Relaxed structures: F-43m BeSe(110) on P63/mmc MoSe2(0001)

6 cells of BeSe(110) on 12 of MoSe2(0001), with [1-1-2] along [11-20]; the film is strained by +4.8% and −3.7% in the plane and −0.2% along its normal. The learned potential PET-MAD placed the film on the substrate, for up to three pairs of terminations. DFT then relaxed up to 6 Å on each side of the interface, with the rest of the substrate held and the rest of the film rigid, and the same atoms of each slab alone.

The interface (60 Be, 48 Mo and 156 Se atoms), relaxed in r2SCAN+rVV10:
264
Lattice="-6.6199 0 0 0 -17.1991 0 0 0 56" pbc="T T F"
Se -4.96 -16.244 6.553
Se -1.65 -16.244 6.553
Se -6.615 -13.377 6.553
Se -3.305 -13.377 6.553
Se -4.96 -10.511 6.553
Se -1.65 -10.511 6.553
Se -6.615 -7.644 6.553
Se -3.305 -7.644 6.553
Se -4.96 -4.778 6.553
Se -1.65 -4.778 6.553
Se -6.615 -1.911 6.553
Se -3.305 -1.911 6.553
Mo -6.617 -15.289 8.208
Mo -3.307 -15.289 8.208
Mo -4.962 -12.422 8.208
Mo -1.652 -12.422 8.208
Mo -6.617 -9.556 8.208
Mo -3.307 -9.556 8.208
Mo -4.962 -6.689 8.208
Mo -1.652 -6.689 8.208
Mo -6.617 -3.823 8.208
Mo -3.307 -3.823 8.208
Mo -4.962 -0.956 8.208
Mo -1.652 -0.956 8.208
Se -4.962 -16.245 9.857
Se -1.653 -16.245 9.857
Se -6.617 -13.379 9.857
Se -3.307 -13.379 9.857
Se -4.962 -10.512 9.857
Se -1.653 -10.512 9.857
Se -6.617 -7.646 9.857
Se -3.307 -7.646 9.857
Se -4.962 -4.779 9.857
Se -1.653 -4.779 9.857
Se -6.617 -1.913 9.857
Se -3.307 -1.913 9.857
Se -3.31 -15.288 13.141
Se 0 -15.288 13.141
Se -4.965 -12.422 13.141
Se -1.655 -12.422 13.141
Se -3.31 -9.555 13.141
Se 0 -9.555 13.141
Se -4.965 -6.689 13.141
Se -1.655 -6.689 13.141
Se -3.31 -3.822 13.141
Se 0 -3.822 13.141
Se -4.965 -0.956 13.141
Se -1.655 -0.956 13.141
Mo -4.965 -16.244 14.801
Mo -1.655 -16.244 14.801
Mo -3.31 -13.377 14.801
Mo 0 -13.377 14.801
Mo -4.965 -10.511 14.801
Mo -1.655 -10.511 14.801
Mo -3.31 -7.644 14.801
Mo 0 -7.644 14.801
Mo -4.965 -4.777 14.801
Mo -1.655 -4.777 14.801
Mo -3.31 -1.911 14.801
Mo 0 -1.911 14.801
Se -3.31 -15.288 16.46
Se 0 -15.288 16.46
Se -4.965 -12.422 16.46
Se -1.655 -12.422 16.46
Se -3.31 -9.555 16.46
Se 0 -9.555 16.46
Se -4.965 -6.689 16.46
Se -1.655 -6.689 16.46
Se -3.31 -3.822 16.46
Se 0 -3.822 16.46
Se -4.965 -0.956 16.46
Se -1.655 -0.956 16.46
Se -4.965 -16.244 19.704
Se -1.655 -16.244 19.704
Se -3.31 -13.377 19.704
Se 0 -13.377 19.704
Se -4.965 -10.511 19.704
Se -1.655 -10.511 19.704
Se -3.31 -7.644 19.704
Se 0 -7.644 19.704
Se -4.965 -4.777 19.704
Se -1.655 -4.777 19.704
Se -3.31 -1.911 19.704
Se 0 -1.911 19.704
Mo -3.31 -15.288 21.364
Mo 0 -15.288 21.364
Mo -4.965 -12.422 21.364
Mo -1.655 -12.422 21.364
Mo -3.31 -9.555 21.364
Mo 0 -9.555 21.364
Mo -4.965 -6.689 21.364
Mo -1.655 -6.689 21.364
Mo -3.31 -3.822 21.364
Mo 0 -3.822 21.364
Mo -4.965 -0.956 21.364
Mo -1.655 -0.956 21.364
Se -4.965 -16.244 23.023
Se -1.655 -16.244 23.023
Se -3.31 -13.377 23.023
Se 0 -13.377 23.023
Se -4.965 -10.511 23.023
Se -1.655 -10.511 23.023
Se -3.31 -7.644 23.023
Se 0 -7.644 23.023
Se -4.965 -4.777 23.023
Se -1.655 -4.777 23.023
Se -3.31 -1.911 23.023
Se 0 -1.911 23.023
Se -3.32 -15.26 26.273
Se -0.001 -15.258 26.268
Se -4.97 -12.383 26.258
Se -1.671 -12.387 26.261
Se -3.322 -9.508 26.268
Se -0.02 -9.514 26.267
Se -4.983 -6.647 26.285
Se -1.668 -6.642 26.288
Se -3.32 -3.788 26.296
Se -0.011 -3.785 26.301
Se -4.973 -0.927 26.293
Se -1.657 -0.928 26.286
Mo -4.97 -16.208 27.94
Mo -1.659 -16.203 27.927
Mo -3.321 -13.344 27.924
Mo -0.009 -13.335 27.91
Mo -4.98 -10.47 27.914
Mo -1.672 -10.479 27.924
Mo -3.326 -7.605 27.936
Mo -0.018 -7.613 27.94
Mo -3.315 -1.873 27.948
Mo -4.977 -4.744 27.954
Mo -1.666 -4.74 27.956
Mo -0.006 -1.874 27.957
Se -3.31 -15.25 29.589
Se -0.007 -15.23 29.576
Se -4.979 -12.374 29.568
Se -1.663 -12.395 29.575
Se -3.329 -9.521 29.58
Se -0.016 -9.537 29.581
Se -4.983 -6.667 29.597
Se -1.672 -6.659 29.604
Se -3.322 -3.783 29.605
Se -0.009 -3.787 29.619
Se -4.966 -0.915 29.611
Se -1.661 -0.9 29.595
Se -0.065 -16.618 32.928
Se -4.476 -13.744 32.928
Se -2.266 -10.866 32.925
Se -0.06 -7.996 32.923
Se -4.477 -5.137 32.923
Se -2.272 -2.283 32.926
Be -6.415 -14.565 33.443
Be -4.205 -11.691 33.444
Be -1.998 -8.816 33.446
Be -6.414 -5.949 33.447
Be -4.21 -3.091 33.449
Be -2.003 -0.233 33.446
Se -3.422 -16.558 34.835
Be -3.407 -14.371 34.782
Se -1.214 -13.689 34.831
Be -1.198 -11.5 34.777
Se -5.626 -10.819 34.831
Be -5.612 -8.629 34.776
Se -3.421 -7.95 34.833
Be -3.408 -5.762 34.779
Se -1.216 -5.086 34.837
Be -1.204 -2.9 34.783
Se -5.63 -2.223 34.838
Be -5.616 -0.038 34.783
Se -0.094 -16.559 36.645
Se -4.506 -13.692 36.644
Se -2.299 -10.826 36.643
Se -0.092 -7.96 36.643
Se -4.507 -5.094 36.645
Se -2.302 -2.227 36.647
Be -0.082 -14.366 36.663
Be -4.495 -11.499 36.662
Be -2.288 -8.633 36.662
Be -0.083 -5.767 36.664
Be -4.497 -2.901 36.664
Be -2.289 -0.035 36.664
Se -3.411 -16.554 38.464
Be -3.398 -14.365 38.465
Se -1.204 -13.687 38.464
Be -1.191 -11.498 38.465
Se -5.617 -10.821 38.464
Be -5.604 -8.632 38.465
Se -3.411 -7.954 38.464
Be -3.398 -5.765 38.465
Se -1.204 -5.088 38.464
Be -1.191 -2.899 38.465
Se -5.617 -2.221 38.464
Be -5.604 -0.032 38.465
Se -0.101 -16.554 40.284
Be -0.088 -14.365 40.285
Se -4.514 -13.687 40.284
Be -4.501 -11.498 40.285
Se -2.308 -10.821 40.284
Be -2.294 -8.632 40.285
Se -0.101 -7.954 40.284
Be -0.088 -5.765 40.285
Se -4.514 -5.088 40.284
Be -4.501 -2.899 40.285
Se -2.308 -2.221 40.284
Be -2.294 -0.032 40.285
Se -3.411 -16.554 42.104
Be -3.398 -14.365 42.105
Se -1.204 -13.687 42.104
Be -1.191 -11.498 42.105
Se -5.617 -10.821 42.104
Be -5.604 -8.632 42.105
Se -3.411 -7.954 42.104
Be -3.398 -5.765 42.105
Se -1.204 -5.088 42.104
Be -1.191 -2.899 42.105
Se -5.617 -2.221 42.104
Be -5.604 -0.032 42.105
Se -0.101 -16.554 43.924
Be -0.088 -14.365 43.924
Se -4.514 -13.687 43.924
Be -4.501 -11.498 43.924
Se -2.308 -10.821 43.924
Be -2.294 -8.632 43.924
Se -0.101 -7.954 43.924
Be -0.088 -5.765 43.924
Se -4.514 -5.088 43.924
Be -4.501 -2.899 43.924
Se -2.308 -2.221 43.924
Be -2.294 -0.032 43.924
Se -3.403 -16.557 45.738
Be -3.39 -14.366 45.719
Se -1.196 -13.69 45.738
Be -1.183 -11.5 45.719
Se -5.61 -10.824 45.738
Be -5.597 -8.633 45.719
Se -3.403 -7.957 45.738
Be -3.39 -5.767 45.719
Se -1.196 -5.091 45.738
Be -1.183 -2.9 45.719
Se -5.61 -2.224 45.738
Be -5.597 -0.034 45.719
Se -0.104 -16.555 47.544
Se -4.517 -13.689 47.544
Se -2.311 -10.822 47.544
Se -0.104 -7.956 47.544
Se -4.517 -5.089 47.544
Se -2.311 -2.223 47.544
Be -0.097 -14.367 47.601
Be -4.51 -11.501 47.601
Be -2.303 -8.634 47.601
Be -0.097 -5.768 47.601
Be -4.51 -2.901 47.601
Be -2.303 -0.035 47.601
Be -3.079 -14.577 48.915
Be -0.872 -11.71 48.915
Be -5.285 -8.844 48.915
Be -3.079 -5.977 48.915
Be -0.872 -3.11 48.915
Be -5.285 -0.244 48.915
Se -3.361 -16.613 49.465
Se -1.155 -13.747 49.465
Se -5.568 -10.88 49.465
Se -3.361 -8.014 49.465
Se -1.155 -5.147 49.465
Se -5.568 -2.281 49.465

The strained slab of F-43m BeSe(110) alone (60 Be and 60 Se atoms), relaxed in r2SCAN+rVV10:
120
Lattice="-6.6199 0 0 0 -17.1991 0 0 0 30.24" pbc="T T F"
Se -0.064 -16.604 6.843
Se -4.477 -13.737 6.843
Se -2.271 -10.87 6.843
Se -0.064 -8.004 6.843
Se -4.477 -5.137 6.843
Se -2.271 -2.271 6.843
Be -6.407 -14.56 7.386
Be -4.2 -11.693 7.386
Be -1.994 -8.827 7.386
Be -6.407 -5.96 7.386
Be -4.2 -3.094 7.386
Be -1.994 -0.227 7.386
Be -3.407 -14.362 8.701
Be -1.2 -11.496 8.701
Be -5.614 -8.629 8.701
Be -3.407 -5.763 8.701
Be -1.2 -2.896 8.701
Be -5.614 -0.03 8.701
Se -3.42 -16.55 8.765
Se -1.213 -13.684 8.765
Se -5.627 -10.817 8.765
Se -3.42 -7.951 8.765
Se -1.213 -5.084 8.765
Se -5.627 -2.217 8.765
Se -0.093 -16.555 10.569
Be -0.083 -14.362 10.593
Se -4.507 -13.688 10.569
Be -4.496 -11.495 10.593
Se -2.3 -10.822 10.569
Be -2.289 -8.629 10.593
Se -0.093 -7.955 10.569
Be -0.083 -5.762 10.593
Se -4.507 -5.089 10.569
Be -4.496 -2.896 10.593
Se -2.3 -2.222 10.569
Be -2.289 -0.029 10.593
Se -3.413 -16.549 12.39
Be -3.4 -14.36 12.391
Se -1.206 -13.682 12.39
Be -1.193 -11.493 12.391
Se -5.62 -10.816 12.39
Be -5.606 -8.627 12.391
Se -3.413 -7.949 12.39
Be -3.4 -5.76 12.391
Se -1.206 -5.083 12.39
Be -1.193 -2.894 12.391
Se -5.62 -2.216 12.39
Be -5.606 -0.027 12.391
Se -0.103 -16.549 14.21
Be -0.09 -14.36 14.211
Se -4.516 -13.682 14.21
Be -4.503 -11.493 14.211
Se -2.31 -10.816 14.21
Be -2.296 -8.627 14.211
Se -0.103 -7.949 14.21
Be -0.09 -5.76 14.211
Se -4.516 -5.083 14.21
Be -4.503 -2.894 14.211
Se -2.31 -2.216 14.21
Be -2.296 -0.027 14.211
Se -3.413 -16.549 16.029
Be -3.4 -14.36 16.03
Se -1.206 -13.682 16.029
Be -1.193 -11.493 16.03
Se -5.62 -10.816 16.029
Be -5.606 -8.627 16.03
Se -3.413 -7.949 16.029
Be -3.4 -5.76 16.03
Se -1.206 -5.083 16.029
Be -1.193 -2.894 16.03
Se -5.62 -2.216 16.029
Be -5.606 -0.027 16.03
Se -0.103 -16.549 17.849
Se -4.516 -13.682 17.849
Se -2.31 -10.816 17.849
Se -0.103 -7.949 17.849
Se -4.516 -5.083 17.849
Se -2.31 -2.216 17.849
Be -0.09 -14.36 17.85
Be -4.503 -11.493 17.85
Be -2.296 -8.627 17.85
Be -0.09 -5.76 17.85
Be -4.503 -2.894 17.85
Be -2.296 -0.027 17.85
Be -3.392 -14.361 19.645
Be -1.186 -11.495 19.645
Be -5.599 -8.628 19.645
Be -3.392 -5.762 19.645
Be -1.186 -2.895 19.645
Be -5.599 -0.029 19.645
Se -3.405 -16.552 19.664
Se -1.199 -13.685 19.664
Se -5.612 -10.819 19.664
Se -3.405 -7.952 19.664
Se -1.199 -5.085 19.664
Se -5.612 -2.219 19.664
Se -0.106 -16.55 21.47
Be -0.099 -14.362 21.527
Se -4.519 -13.684 21.47
Be -4.512 -11.495 21.527
Se -2.313 -10.817 21.47
Be -2.306 -8.629 21.527
Se -0.106 -7.95 21.47
Be -0.099 -5.762 21.527
Se -4.519 -5.084 21.47
Be -4.512 -2.896 21.527
Se -2.313 -2.217 21.47
Be -2.306 -0.029 21.527
Be -3.081 -14.571 22.84
Be -0.874 -11.705 22.84
Be -5.287 -8.838 22.84
Be -3.081 -5.972 22.84
Be -0.874 -3.105 22.84
Be -5.287 -0.239 22.84
Se -3.363 -16.608 23.39
Se -1.157 -13.742 23.39
Se -5.57 -10.875 23.39
Se -3.363 -8.009 23.39
Se -1.157 -5.142 23.39
Se -5.57 -2.276 23.39
